Relaxed point defects in Mg2GaSbO6 (R3)

Each is one defect in a periodic cell, named by the atoms that it adds and removes. Nearby atoms may have rearranged, and its site needn't be the most stable one. Unless it was free, the lattice is the bulk crystal's, which may come from another functional.

One interstitial Ga atom (Ga9Mg16O48Sb8, charge +3), loosely relaxed in r2SCAN:
81
Lattice="-5.1128 -8.8557 0 -10.2257 0 0 -5.1128 -2.9519 -9.2989" pbc="T T T"
Mg -15.341 -8.865 -9.023
Mg -12.766 -4.392 -9.023
Mg -7.699 -4.399 -9.023
Mg -10.23 -8.838 -8.756
O -14.451 -7.199 -8.185
O -6.706 -6.002 -8.183
O -14.652 -4.458 -8.183
O -14.321 -10.369 -8.083
O -9.179 -10.346 -8.065
O -12.064 -8.995 -8.065
O -9.449 -7.173 -8.066
O -9.513 -4.531 -8.083
O -11.971 -2.758 -8.083
O -17.131 -8.924 -8.02
O -11.822 -5.914 -8.022
O -6.853 -2.822 -8.019
Ga -12.743 -7.41 -7.257
Ga -7.739 -7.377 -7.253
Ga -10.23 -2.935 -7.26
Ga -5.095 -2.872 -7.254
Sb -15.346 -5.888 -7.073
Sb -17.883 -10.318 -6.754
Sb -12.799 -10.328 -6.755
Sb -10.236 -5.87 -6.757
O -13.502 -8.7 -5.857
O -8.478 -6.071 -5.855
O -13.825 -2.883 -5.853
O -16.188 -10.517 -5.829
O -11.062 -10.504 -5.839
O -8.371 -8.723 -5.839
O -11.26 -7.283 -5.839
O -16.189 -7.187 -5.772
O -13.795 -5.966 -5.771
O -5.823 -4.502 -5.772
O -10.91 -4.303 -5.829
O -8.708 -2.837 -5.828
Mg -15.338 -8.925 -5.052
Mg -12.714 -4.361 -5.051
Mg -7.755 -4.369 -5.054
Mg -10.231 -8.836 -4.996
Ga -5.12 -5.883 -4.51
Mg -12.708 -7.412 -4.317
Mg -7.758 -7.404 -4.315
Mg -10.232 -2.934 -4.342
Mg -5.115 -2.837 -4.316
O -6.624 -8.859 -3.454
O -12.014 -5.705 -3.454
O -9.186 -4.495 -3.465
O -12.107 -3.061 -3.465
O -6.94 -3.095 -3.456
O -9.403 -1.247 -3.466
O -11.756 -8.929 -3.448
O -9.548 -7.473 -3.448
O -14.612 -7.318 -3.386
O -6.727 -5.805 -3.388
O -4.244 -4.534 -3.389
O -4.278 -1.256 -3.448
Ga -10.238 -5.897 -2.606
Ga -7.662 -1.461 -2.608
Ga -2.567 -1.443 -2.61
Sb -15.346 -8.856 -2.126
Sb -10.232 -8.837 -2.114
Ga -5.118 -5.887 -2.076
Sb -12.77 -4.405 -2.127
Sb -7.689 -4.399 -2.129
O -13.619 -8.971 -1.239
O -8.5 -9.001 -1.206
O -10.953 -7.257 -1.204
O -8.65 -5.836 -1.239
O -11.04 -4.592 -1.245
O -8.389 -2.806 -1.247
O -3.308 -2.849 -1.241
O -11.262 -1.405 -1.247
O -6.125 -1.4 -1.206
O -5.807 -7.335 -1.069
O -13.744 -5.758 -1.069
O -6.028 -4.564 -1.071
Mg -10.228 -2.935 -0.566
Mg -12.766 -7.375 -0.329
Mg -7.696 -7.373 -0.33
Mg -5.117 -2.911 -0.33

One interstitial Ga atom (Ga9Mg16O48Sb8, charge +1), loosely relaxed in r2SCAN:
81
Lattice="-5.1128 -8.8557 0 -10.2257 0 0 -5.1128 -2.9519 -9.2989" pbc="T T T"
Mg -10.15 -5.92 -9.236
Mg -15.376 -8.91 -8.997
Mg -10.205 -8.836 -9.007
Mg -12.813 -4.458 -9.024
Mg -7.671 -4.427 -8.961
O -9.194 -10.39 -8.153
O -6.881 -2.768 -8.158
O -14.358 -10.435 -8.066
O -17.194 -8.986 -8.098
O -12.092 -8.954 -8.139
O -14.52 -7.215 -8.126
O -6.69 -5.994 -8.116
O -14.647 -4.562 -8.144
O -11.946 -2.825 -8.106
O -11.749 -5.931 -7.989
O -9.447 -4.576 -7.953
O -9.421 -7.257 -7.931
Ga -5.129 -2.955 -7.438
Ga -12.796 -7.379 -7.245
Ga -7.659 -7.41 -7.192
Ga -10.228 -2.978 -7.19
Sb -17.884 -10.357 -6.808
Sb -12.804 -10.333 -6.805
Sb -15.361 -5.921 -6.816
Sb -10.216 -5.921 -6.6
O -11.02 -10.443 -5.995
O -5.898 -4.332 -5.962
O -13.772 -2.945 -5.953
O -16.185 -10.529 -5.85
O -13.503 -8.757 -5.87
O -16.346 -7.342 -5.886
O -13.659 -6.062 -5.851
O -8.381 -8.829 -5.819
O -11.275 -7.327 -5.78
O -10.94 -4.317 -5.776
O -8.622 -2.882 -5.798
O -8.485 -6.096 -5.747
Mg -15.351 -8.874 -5.031
Mg -10.242 -8.862 -5.036
Mg -12.789 -4.435 -5.027
Mg -7.637 -4.454 -4.852
Mg -5.133 -2.942 -4.799
Mg -12.807 -7.422 -4.34
Mg -7.648 -7.375 -4.321
Mg -10.221 -2.98 -4.316
O -9.542 -7.592 -3.498
O -14.626 -7.503 -3.468
O -6.798 -5.766 -3.463
O -11.993 -5.737 -3.487
O -6.724 -2.974 -3.479
O -9.465 -1.289 -3.496
O -11.78 -8.992 -3.43
O -6.668 -8.903 -3.439
O -9.225 -4.515 -3.415
O -4.157 -4.366 -3.447
O -12.07 -3.073 -3.411
O -4.34 -1.494 -3.392
Ga -7.777 -1.526 -2.659
Ga -10.251 -5.956 -2.647
Ga -5.135 -5.943 -2.613
Ga -2.508 -1.456 -2.597
Ga -5.164 -3.004 -2.361
Sb -15.338 -8.841 -2.137
Sb -10.263 -8.837 -2.122
Sb -12.732 -4.472 -2.124
Sb -7.821 -4.586 -1.829
O -13.73 -5.899 -1.284
O -8.512 -2.63 -1.256
O -8.54 -9.083 -1.232
O -13.606 -8.98 -1.245
O -11.1 -7.352 -1.25
O -5.84 -7.257 -1.2
O -8.939 -6.185 -1.22
O -11.057 -4.601 -1.192
O -5.511 -4.423 -1.181
O -3.364 -2.881 -1.235
O -5.956 -1.572 -1.204
O -11.272 -1.382 -1.2
Mg -12.829 -7.402 -0.354
Mg -7.697 -7.444 -0.371
Mg -10.253 -2.927 -0.38

One interstitial Ga atom (Ga9Mg16O48Sb8, charge +2, atomic moments summing to 0.9 μB), loosely relaxed in r2SCAN:
81
Lattice="-5.1128 -8.8557 0 -10.2257 0 0 -5.1128 -2.9519 -9.2989" pbc="T T T"
Mg -10.193 -5.919 -9.225
Mg -15.36 -8.895 -8.985
Mg -10.212 -8.852 -8.978
Mg -12.807 -4.458 -8.983
Mg -7.677 -4.43 -8.953
O -9.191 -10.4 -8.158
O -14.65 -4.571 -8.153
O -6.873 -2.768 -8.161
O -14.343 -10.428 -8.085
O -17.19 -8.986 -8.103
O -12.084 -8.951 -8.132
O -14.519 -7.218 -8.12
O -6.69 -6 -8.118
O -11.942 -2.821 -8.111
O -11.764 -5.933 -7.975
O -9.459 -4.576 -7.958
O -9.433 -7.253 -7.947
Ga -5.124 -2.96 -7.446
Ga -12.802 -7.385 -7.233
Ga -7.665 -7.415 -7.204
Ga -10.225 -2.969 -7.203
Sb -17.883 -10.357 -6.811
Sb -12.799 -10.331 -6.808
Sb -15.364 -5.926 -6.815
Sb -10.221 -5.92 -6.601
O -11.031 -10.454 -5.978
O -5.897 -4.341 -5.957
O -13.771 -2.944 -5.954
O -16.18 -10.529 -5.851
O -13.501 -8.76 -5.864
O -16.354 -7.336 -5.871
O -8.384 -8.827 -5.823
O -11.273 -7.325 -5.773
O -13.666 -6.064 -5.841
O -8.488 -6.109 -5.755
O -10.934 -4.318 -5.772
O -8.628 -2.878 -5.811
Mg -15.347 -8.875 -5.033
Mg -10.243 -8.865 -5.042
Mg -12.785 -4.437 -5.04
Mg -7.657 -4.456 -4.946
Mg -5.134 -2.956 -4.803
Mg -12.806 -7.418 -4.351
Mg -7.652 -7.39 -4.338
Mg -10.229 -2.967 -4.336
O -9.528 -7.577 -3.476
O -14.618 -7.514 -3.454
O -12.003 -5.737 -3.468
O -9.449 -1.309 -3.469
O -11.772 -8.974 -3.417
O -6.661 -8.908 -3.44
O -6.821 -5.748 -3.428
O -9.214 -4.506 -3.435
O -4.191 -4.367 -3.425
O -12.084 -3.078 -3.408
O -6.746 -3.009 -3.434
O -4.346 -1.497 -3.398
Ga -5.121 -5.964 -2.615
Ga -10.248 -5.947 -2.637
Ga -7.754 -1.5 -2.637
Ga -2.51 -1.455 -2.606
Ga -5.136 -2.989 -2.354
Sb -15.34 -8.857 -2.131
Sb -10.249 -8.841 -2.121
Sb -12.748 -4.466 -2.123
Sb -7.763 -4.528 -1.977
O -13.779 -5.868 -1.262
O -8.52 -9.076 -1.24
O -13.602 -9.024 -1.232
O -11.035 -7.321 -1.231
O -5.832 -7.258 -1.211
O -8.84 -6.056 -1.219
O -11.055 -4.603 -1.204
O -5.706 -4.411 -1.191
O -3.427 -2.916 -1.225
O -8.44 -2.72 -1.245
O -5.951 -1.564 -1.204
O -11.276 -1.409 -1.212
Mg -12.816 -7.398 -0.36
Mg -7.687 -7.432 -0.365
Mg -10.24 -2.944 -0.37

One interstitial Sb atom (Ga8Mg16O48Sb9, charge +5), loosely relaxed in r2SCAN:
81
Lattice="-5.1128 -8.8557 0 -10.2257 0 0 -5.1128 -2.9519 -9.2989" pbc="T T T"
Sb -7.691 -7.384 -9.146
Mg -10.387 -8.962 -8.982
Mg -15.196 -8.921 -8.986
Mg -12.803 -4.425 -8.984
Mg -7.715 -4.254 -8.984
O -14.313 -10.447 -8.125
O -9.169 -10.34 -8.122
O -12.15 -8.966 -8.125
O -14.613 -7.176 -8.121
O -11.758 -5.998 -8.125
O -9.519 -4.618 -8.121
O -14.69 -4.55 -8.125
O -11.967 -2.735 -8.123
O -6.836 -2.725 -8.125
O -17.111 -8.789 -8.032
O -9.302 -7.377 -8.016
O -6.89 -5.991 -8.009
Ga -12.815 -7.401 -7.274
Ga -10.223 -2.948 -7.271
Ga -5.147 -2.928 -7.273
Sb -17.926 -10.376 -6.775
Sb -12.803 -10.331 -6.777
Sb -15.309 -5.886 -6.771
Sb -10.291 -5.862 -6.771
Ga -7.697 -7.362 -6.548
O -11.071 -10.495 -5.876
O -16.189 -10.449 -5.914
O -13.525 -8.745 -5.877
O -11.214 -7.336 -5.914
O -13.589 -6.097 -5.909
O -10.967 -4.268 -5.908
O -5.89 -4.346 -5.913
O -13.859 -2.903 -5.91
O -8.701 -2.89 -5.875
O -8.377 -8.862 -5.703
O -16.283 -7.228 -5.699
O -8.646 -6.027 -5.693
Mg -12.808 -4.421 -5.296
Mg -15.322 -8.875 -4.988
Mg -10.282 -8.874 -4.988
Mg -7.689 -4.379 -4.987
Mg -12.797 -7.424 -4.387
Mg -10.208 -2.921 -4.386
Mg -5.175 -2.93 -4.386
Mg -7.683 -7.377 -3.998
O -11.871 -5.751 -3.576
O -4.184 -4.564 -3.579
O -12.116 -2.96 -3.575
O -11.779 -8.912 -3.442
O -6.61 -8.879 -3.447
O -9.523 -7.562 -3.449
O -14.57 -7.454 -3.364
O -6.926 -5.692 -3.448
O -9.293 -4.44 -3.361
O -6.973 -3.067 -3.441
O -4.314 -1.38 -3.364
O -9.425 -1.297 -3.441
Ga -10.162 -5.981 -2.661
Ga -5.235 -5.927 -2.659
Ga -2.546 -1.367 -2.659
Ga -7.687 -1.473 -2.626
Sb -12.8 -4.424 -2.544
Sb -15.333 -8.861 -2.118
Sb -10.262 -8.87 -2.12
Sb -7.691 -4.402 -2.116
O -13.661 -9.087 -1.17
O -8.516 -9.043 -1.223
O -5.834 -7.262 -1.224
O -10.943 -7.217 -1.236
O -8.713 -5.829 -1.223
O -5.919 -4.636 -1.234
O -8.33 -2.839 -1.171
O -11.31 -1.423 -1.233
O -6.183 -1.347 -1.173
O -13.563 -5.748 -1.132
O -11.275 -4.423 -1.123
O -3.339 -3.106 -1.121
Mg -12.756 -7.542 -0.426
Mg -7.688 -7.38 -0.374
Mg -5.296 -2.902 -0.427
Mg -10.12 -2.832 -0.431

One interstitial Sb atom (Ga8Mg16O48Sb9, charge +3), loosely relaxed in r2SCAN:
81
Lattice="-5.1128 -8.8557 0 -10.2257 0 0 -5.1128 -2.9519 -9.2989" pbc="T T T"
Mg -15.36 -8.865 -9.026
Mg -12.75 -4.406 -9.031
Mg -7.691 -4.379 -9.029
Mg -10.229 -8.837 -8.625
O -14.429 -7.191 -8.27
O -6.704 -6.02 -8.276
O -14.66 -4.443 -8.278
O -14.354 -10.343 -8.066
O -17.164 -8.992 -8.056
O -12.086 -8.948 -8.051
O -11.747 -5.9 -8.05
O -9.472 -4.517 -8.061
O -11.979 -2.799 -8.063
O -6.899 -2.752 -8.067
O -9.203 -10.388 -8.048
O -9.401 -7.171 -8.047
Ga -7.675 -7.402 -7.264
Ga -12.745 -7.339 -7.263
Ga -10.231 -2.933 -7.257
Ga -5.157 -2.907 -7.269
Sb -15.343 -5.881 -7.183
Sb -17.91 -10.355 -6.753
Sb -12.816 -10.286 -6.762
Sb -10.192 -5.875 -6.752
O -16.217 -7.333 -6.024
O -13.662 -5.931 -6.002
O -5.932 -4.388 -6.044
O -16.227 -10.56 -5.814
O -11.078 -10.479 -5.845
O -13.507 -8.667 -5.835
O -8.385 -8.748 -5.844
O -11.229 -7.283 -5.841
O -8.439 -6.079 -5.826
O -10.852 -4.314 -5.81
O -13.849 -2.91 -5.828
O -8.724 -2.78 -5.817
Mg -15.343 -8.993 -5.088
Mg -12.653 -4.344 -5.082
Mg -7.803 -4.32 -5.091
Mg -10.233 -8.839 -5.006
Sb -5.137 -5.887 -4.471
Mg -7.829 -7.453 -4.301
Mg -12.642 -7.441 -4.308
Mg -10.233 -2.935 -4.322
Mg -5.116 -2.766 -4.306
O -11.742 -8.973 -3.458
O -6.58 -8.828 -3.468
O -9.598 -7.463 -3.457
O -12.063 -5.681 -3.462
O -9.198 -4.497 -3.458
O -6.934 -3.155 -3.467
O -12.099 -3.047 -3.458
O -9.398 -1.262 -3.46
O -4.247 -1.221 -3.457
O -14.495 -7.361 -3.247
O -6.827 -5.908 -3.188
O -4.265 -4.416 -3.218
Ga -10.272 -5.893 -2.607
Ga -7.652 -1.486 -2.612
Ga -2.548 -1.421 -2.609
Sb -15.314 -8.866 -2.097
Sb -10.233 -8.837 -2.109
Sb -12.77 -4.365 -2.092
Sb -7.72 -4.42 -2.091
Ga -5.123 -5.874 -1.898
O -11.038 -4.594 -1.258
O -8.387 -2.799 -1.264
O -11.266 -1.397 -1.261
O -13.585 -9.002 -1.222
O -8.495 -8.969 -1.222
O -10.986 -7.266 -1.219
O -8.708 -5.843 -1.209
O -3.292 -2.799 -1.214
O -6.103 -1.419 -1.221
O -5.788 -7.367 -1.006
O -13.721 -5.73 -1.007
O -6.067 -4.549 -1
Mg -10.231 -2.929 -0.61
Mg -12.774 -7.388 -0.311
Mg -7.705 -7.358 -0.317
Mg -5.1 -2.903 -0.309

One interstitial Sb atom (Ga8Mg16O48Sb9, charge +4, atomic moments summing to 0.9 μB), loosely relaxed in r2SCAN:
81
Lattice="-5.1128 -8.8557 0 -10.2257 0 0 -5.1128 -2.9519 -9.2989" pbc="T T T"
Mg -15.348 -8.88 -9.029
Mg -12.748 -4.391 -9.03
Mg -7.709 -4.383 -9.03
Mg -10.23 -8.839 -8.649
O -14.419 -7.21 -8.248
O -6.728 -6.024 -8.249
O -14.66 -4.425 -8.25
O -14.333 -10.361 -8.072
O -9.179 -10.36 -8.061
O -12.074 -8.988 -8.063
O -9.441 -7.166 -8.063
O -9.499 -4.525 -8.072
O -11.974 -2.772 -8.071
O -17.136 -8.943 -8.023
O -11.801 -5.906 -8.021
O -6.871 -2.805 -8.023
Ga -12.73 -7.397 -7.267
Ga -7.735 -7.391 -7.266
Ga -10.231 -2.935 -7.26
Ga -5.116 -2.868 -7.264
Sb -15.344 -5.886 -7.217
Sb -17.89 -10.331 -6.752
Sb -12.809 -10.31 -6.754
Sb -10.219 -5.867 -6.753
O -13.499 -8.674 -5.851
O -16.153 -7.242 -5.881
O -13.762 -5.906 -5.882
O -5.89 -4.502 -5.884
O -16.211 -10.548 -5.812
O -11.067 -10.496 -5.848
O -8.377 -8.73 -5.848
O -11.249 -7.283 -5.847
O -8.457 -6.087 -5.85
O -10.87 -4.304 -5.812
O -13.849 -2.892 -5.849
O -8.723 -2.801 -5.814
Mg -15.321 -8.997 -5.062
Mg -12.658 -4.311 -5.063
Mg -7.825 -4.346 -5.064
Mg -10.232 -8.837 -5.008
Sb -5.119 -5.884 -4.48
Mg -7.827 -7.458 -4.303
Mg -12.627 -7.442 -4.304
Mg -10.231 -2.933 -4.326
Mg -5.128 -2.753 -4.303
O -11.74 -8.969 -3.458
O -6.59 -8.835 -3.465
O -9.592 -7.468 -3.459
O -12.052 -5.683 -3.464
O -9.201 -4.495 -3.457
O -6.94 -3.136 -3.466
O -12.098 -3.046 -3.457
O -9.396 -1.26 -3.457
O -4.252 -1.221 -3.459
O -14.513 -7.345 -3.307
O -6.797 -5.878 -3.299
O -4.272 -4.435 -3.299
Ga -10.26 -5.9 -2.61
Ga -7.651 -1.476 -2.611
Ga -2.558 -1.424 -2.613
Sb -15.332 -8.87 -2.111
Sb -10.232 -8.838 -2.109
Sb -12.761 -4.38 -2.11
Sb -7.712 -4.401 -2.112
Ga -5.118 -5.881 -1.916
O -11.033 -4.603 -1.253
O -8.384 -2.793 -1.255
O -11.276 -1.4 -1.255
O -13.601 -8.985 -1.231
O -8.496 -8.983 -1.214
O -10.972 -7.26 -1.214
O -8.674 -5.844 -1.231
O -3.303 -2.823 -1.231
O -6.114 -1.411 -1.214
O -5.799 -7.358 -1.032
O -13.724 -5.737 -1.032
O -6.057 -4.554 -1.032
Mg -10.232 -2.931 -0.647
Mg -12.765 -7.382 -0.318
Mg -7.704 -7.369 -0.319
Mg -5.11 -2.903 -0.319

One interstitial Sb atom (Ga8Mg16O48Sb9, charge +2, atomic moments summing to 0.9 μB), loosely relaxed in r2SCAN:
81
Lattice="-5.1128 -8.8557 0 -10.2257 0 0 -5.1128 -2.9519 -9.2989" pbc="T T T"
Mg -15.357 -8.869 -9.024
Mg -12.754 -4.404 -9.025
Mg -7.697 -4.381 -9.025
Mg -10.233 -8.836 -8.696
O -14.406 -7.205 -8.287
O -6.735 -6.039 -8.287
O -14.672 -4.412 -8.289
O -9.209 -10.391 -8.066
O -14.353 -10.348 -8.071
O -17.167 -8.995 -8.064
O -12.092 -8.941 -8.065
O -9.395 -7.174 -8.066
O -11.743 -5.906 -8.062
O -9.479 -4.515 -8.071
O -11.975 -2.795 -8.072
O -6.899 -2.752 -8.067
Ga -10.231 -2.935 -7.251
Ga -7.685 -7.421 -7.232
Ga -12.735 -7.336 -7.23
Sb -15.349 -5.884 -7.22
Ga -5.163 -2.893 -7.236
Sb -17.919 -10.354 -6.761
Sb -12.813 -10.278 -6.763
Sb -10.189 -5.881 -6.76
O -11.077 -10.409 -5.858
O -8.443 -8.783 -5.856
O -16.407 -7.49 -5.851
O -11.17 -7.317 -5.855
O -5.979 -4.158 -5.861
O -16.236 -10.572 -5.813
O -13.527 -8.683 -5.838
O -8.449 -6.059 -5.837
O -13.422 -6.002 -5.843
O -10.838 -4.313 -5.813
O -13.828 -2.914 -5.836
O -8.731 -2.769 -5.814
Mg -15.36 -9.009 -5.051
Mg -7.814 -4.308 -5.051
Mg -10.23 -8.837 -4.985
Mg -12.628 -4.337 -5.048
Sb -5.114 -5.884 -4.66
Mg -5.16 -2.798 -4.352
Mg -7.77 -7.463 -4.348
Mg -12.648 -7.392 -4.349
Mg -10.23 -2.933 -4.321
O -11.754 -8.931 -3.445
O -6.617 -8.868 -3.428
O -9.551 -7.474 -3.445
O -12.008 -5.692 -3.426
O -9.203 -4.475 -3.441
O -12.079 -3.052 -3.441
O -6.953 -3.097 -3.429
O -9.411 -1.272 -3.441
O -4.278 -1.253 -3.446
O -14.536 -7.383 -3.276
O -6.821 -5.84 -3.267
O -4.224 -4.435 -3.273
Ga -10.24 -5.898 -2.598
Ga -7.66 -1.462 -2.6
Ga -2.568 -1.44 -2.602
Sb -15.333 -8.861 -2.092
Sb -10.232 -8.838 -2.108
Sb -12.769 -4.387 -2.092
Sb -7.702 -4.408 -2.094
Ga -5.118 -5.883 -2.035
O -13.595 -8.998 -1.219
O -8.503 -8.982 -1.207
O -10.968 -7.267 -1.207
O -8.69 -5.842 -1.216
O -11.04 -4.601 -1.235
O -8.381 -2.8 -1.237
O -3.294 -2.812 -1.219
O -11.271 -1.398 -1.238
O -6.109 -1.406 -1.208
O -5.805 -7.336 -1.041
O -13.741 -5.754 -1.042
O -6.031 -4.561 -1.042
Mg -10.23 -2.932 -0.631
Mg -12.775 -7.384 -0.32
Mg -7.702 -7.359 -0.32
Mg -5.103 -2.911 -0.32

O in place of one Mg atom (Ga8Mg15O49Sb8, charge +2, atomic moments summing to 1.7 μB), loosely relaxed in r2SCAN:
80
Lattice="-5.1128 -8.8557 0 -10.2257 0 0 -5.1128 -2.9519 -9.2989" pbc="T T T"
Mg -15.34 -8.848 -8.985
Mg -10.223 -8.83 -8.983
Mg -12.755 -4.475 -8.962
Mg -7.586 -4.345 -8.968
O -14.325 -10.373 -8.083
O -9.214 -10.378 -8.093
O -17.17 -8.966 -8.085
O -12.064 -8.955 -8.095
O -14.532 -7.199 -8.102
O -6.669 -5.941 -8.118
O -14.625 -4.531 -8.108
O -11.966 -2.776 -8.077
O -6.829 -2.744 -8.099
O -9.398 -7.242 -8.027
O -11.818 -5.922 -7.973
O -9.381 -4.437 -7.947
Ga -12.809 -7.389 -7.234
Ga -7.635 -7.367 -7.231
Ga -10.273 -2.853 -7.182
Ga -5.104 -2.944 -7.243
Sb -17.918 -10.31 -6.781
Sb -12.768 -10.312 -6.788
Sb -15.343 -5.89 -6.798
Sb -10.269 -5.924 -6.775
O -16.356 -7.291 -5.865
O -8.522 -6.043 -5.873
O -5.827 -4.319 -5.862
O -8.669 -2.89 -5.873
O -16.2 -10.49 -5.817
O -11.061 -10.499 -5.841
O -13.505 -8.758 -5.847
O -8.388 -8.741 -5.84
O -11.231 -7.337 -5.827
O -13.648 -6.086 -5.835
O -10.936 -4.316 -5.837
O -13.789 -2.872 -5.843
Mg -12.801 -4.444 -5.085
Mg -10.222 -8.864 -5.022
Mg -15.343 -8.831 -5.022
Mg -7.66 -4.424 -5.023
Mg -12.77 -7.414 -4.366
Mg -7.667 -7.35 -4.381
Mg -5.114 -2.959 -4.357
Mg -10.248 -2.97 -4.333
O -6.612 -8.852 -3.478
O -9.478 -7.514 -3.454
O -11.917 -5.771 -3.496
O -6.861 -5.729 -3.457
O -11.75 -8.944 -3.417
O -14.583 -7.506 -3.434
O -9.22 -4.478 -3.446
O -4.106 -4.5 -3.42
O -12.123 -3.056 -3.354
O -6.935 -3.071 -3.434
O -9.417 -1.323 -3.447
O -4.279 -1.34 -3.401
Ga -2.504 -1.361 -2.713
Ga -10.182 -5.925 -2.613
Ga -5.135 -5.948 -2.629
Ga -7.692 -1.499 -2.628
Sb -12.756 -4.566 -2.205
Sb -15.307 -8.863 -2.129
Sb -10.196 -8.837 -2.139
Sb -7.69 -4.419 -2.144
O -11.272 -1.433 -1.252
O -13.582 -9.056 -1.197
O -8.477 -9.062 -1.208
O -10.93 -7.275 -1.216
O -5.82 -7.304 -1.204
O -13.778 -5.861 -1.197
O -8.689 -5.833 -1.216
O -5.981 -4.741 -1.207
O -11.092 -4.586 -1.205
O -8.377 -2.847 -1.212
O -6.119 -1.356 -1.153
O -3.424 -2.921 -1.016
O -4.626 -3.025 -0.536
Mg -7.664 -7.359 -0.355
Mg -10.22 -2.951 -0.366
Mg -12.769 -7.401 -0.335

O in place of one Mg atom (Ga8Mg15O49Sb8, charge -2), loosely relaxed in r2SCAN:
80
Lattice="-5.1128 -8.8557 0 -10.2257 0 0 -5.1128 -2.9519 -9.2989" pbc="T T T"
Mg -15.326 -8.831 -8.992
Mg -12.67 -4.501 -9.044
Mg -7.767 -4.474 -9.025
Mg -10.125 -8.846 -8.892
O -14.312 -10.355 -8.075
O -9.188 -10.403 -8.059
O -6.637 -5.95 -8.06
O -14.587 -4.541 -8.067
O -11.949 -2.775 -8.071
O -6.852 -2.803 -8.066
O -17.15 -8.967 -8.048
O -12.031 -8.982 -8.046
O -9.354 -7.288 -7.979
O -14.514 -7.216 -8.045
O -11.873 -5.939 -7.954
O -9.454 -4.467 -8.002
Ga -12.766 -7.39 -7.186
Ga -7.651 -7.368 -7.185
Ga -5.108 -2.961 -7.227
Ga -10.211 -2.941 -7.211
Sb -10.223 -5.893 -6.885
Sb -17.882 -10.338 -6.751
Sb -12.765 -10.333 -6.766
Sb -15.323 -5.891 -6.755
O -11.032 -10.483 -5.85
O -16.156 -10.484 -5.833
O -13.491 -8.753 -5.833
O -8.354 -8.779 -5.795
O -16.332 -7.298 -5.813
O -11.207 -7.288 -5.83
O -13.648 -6.065 -5.771
O -8.508 -6.06 -5.833
O -10.919 -4.331 -5.835
O -5.829 -4.317 -5.836
O -13.773 -2.893 -5.827
O -8.674 -2.846 -5.826
Mg -15.327 -8.848 -4.987
Mg -10.215 -8.823 -4.996
Mg -12.743 -4.428 -4.989
Mg -7.694 -4.413 -5.016
Mg -12.759 -7.34 -4.34
Mg -7.663 -7.339 -4.319
Mg -10.216 -2.954 -4.344
Mg -5.129 -2.946 -4.289
O -7.043 -2.979 -3.567
O -11.743 -8.841 -3.487
O -12.045 -3.072 -3.47
O -9.41 -1.282 -3.461
O -6.662 -8.906 -3.431
O -14.614 -7.506 -3.446
O -9.473 -7.464 -3.412
O -11.948 -5.715 -3.412
O -6.825 -5.658 -3.439
O -9.204 -4.464 -3.44
O -4.102 -4.491 -3.408
O -4.293 -1.289 -3.437
Ga -10.197 -5.867 -2.569
Ga -5.077 -5.949 -2.596
Ga -2.559 -1.495 -2.579
Ga -7.652 -1.397 -2.618
Sb -15.343 -8.88 -2.119
Sb -10.21 -8.839 -2.118
Sb -12.784 -4.409 -2.09
Sb -7.644 -4.308 -2.133
O -5.96 -3.57 -1.295
O -13.629 -8.979 -1.211
O -8.49 -8.979 -1.195
O -5.821 -7.36 -1.173
O -10.9 -7.238 -1.184
O -13.722 -5.875 -1.191
O -8.639 -5.758 -1.2
O -11.039 -4.58 -1.18
O -8.494 -2.783 -1.24
O -3.147 -2.813 -1.224
O -11.217 -1.408 -1.19
O -6.226 -1.244 -1.248
O -5.974 -5.077 -1.083
Mg -7.645 -7.335 -0.354
Mg -12.735 -7.407 -0.345
Mg -10.25 -2.929 -0.328

O in place of one Mg atom (Ga8Mg15O49Sb8, charge -4), loosely relaxed in r2SCAN:
80
Lattice="-5.1128 -8.8557 0 -10.2257 0 0 -5.1128 -2.9519 -9.2989" pbc="T T T"
Mg -7.712 -4.436 -9.11
Mg -15.392 -8.879 -8.955
Mg -10.241 -8.837 -8.972
Mg -12.881 -4.299 -8.701
O -14.854 -4.694 -8.31
O -11.78 -2.622 -8.221
O -9.241 -10.337 -8.067
O -17.202 -8.967 -8.05
O -12.061 -8.93 -8.083
O -14.527 -7.307 -8.054
O -9.492 -7.177 -8.067
O -6.76 -6.049 -8.12
O -9.517 -4.542 -8.053
O -6.865 -2.783 -8.121
O -14.287 -10.322 -8.039
O -11.817 -5.924 -8.02
Ga -5.123 -3.026 -7.25
Ga -12.789 -7.365 -7.173
Ga -7.748 -7.416 -7.248
Ga -10.191 -2.915 -7.25
Sb -15.392 -5.958 -6.857
Sb -12.742 -10.326 -6.774
O -13.533 -3.456 -6.787
Sb -17.91 -10.404 -6.702
Sb -10.253 -5.878 -6.709
O -5.833 -4.384 -5.972
O -16.064 -10.478 -5.887
O -11.027 -10.525 -5.942
O -8.424 -8.626 -5.916
O -13.681 -6.1 -5.85
O -13.464 -8.777 -5.793
O -16.35 -7.317 -5.831
O -11.236 -7.312 -5.801
O -8.512 -5.981 -5.811
O -10.976 -4.289 -5.82
O -8.625 -2.891 -5.843
Mg -15.327 -8.841 -5.001
Mg -7.508 -4.334 -4.964
Mg -13.08 -4.187 -5.035
Mg -10.071 -9.225 -4.854
O -3.186 -2.034 -4.93
Mg -7.731 -7.33 -4.388
Mg -10.185 -2.996 -4.368
Mg -12.746 -7.387 -4.311
O -6.701 -8.889 -3.491
O -14.647 -7.521 -3.418
O -9.491 -7.526 -3.356
O -6.86 -5.725 -3.434
O -4.039 -4.581 -3.399
O -9.256 -4.53 -3.413
O -7.087 -3.049 -3.38
O -9.448 -1.314 -3.405
O -11.817 -8.901 -3.316
O -11.961 -5.827 -3.342
O -11.908 -3.204 -3.328
Ga -2.639 -1.6 -3.13
O -4.45 -1.302 -3.121
Ga -10.235 -5.94 -2.57
Ga -5.127 -5.894 -2.599
Ga -7.694 -1.481 -2.483
Sb -15.418 -8.877 -2.115
Sb -12.801 -4.486 -2.08
Sb -7.708 -4.409 -2.117
Sb -10.267 -8.829 -1.956
O -11.323 -1.417 -1.259
O -5.889 -7.271 -1.213
O -8.679 -5.834 -1.177
O -5.984 -4.592 -1.176
O -8.46 -2.887 -1.155
O -3.319 -2.94 -1.161
O -13.712 -9.002 -1.135
O -10.992 -7.217 -1.149
O -13.828 -5.875 -1.131
O -11.083 -4.641 -1.135
O -6.238 -1.374 -1.051
O -8.624 -8.915 -0.965
Mg -10.317 -2.96 -0.442
Mg -12.817 -7.366 -0.273
Mg -7.688 -7.347 -0.308
Mg -5.166 -2.931 -0.338
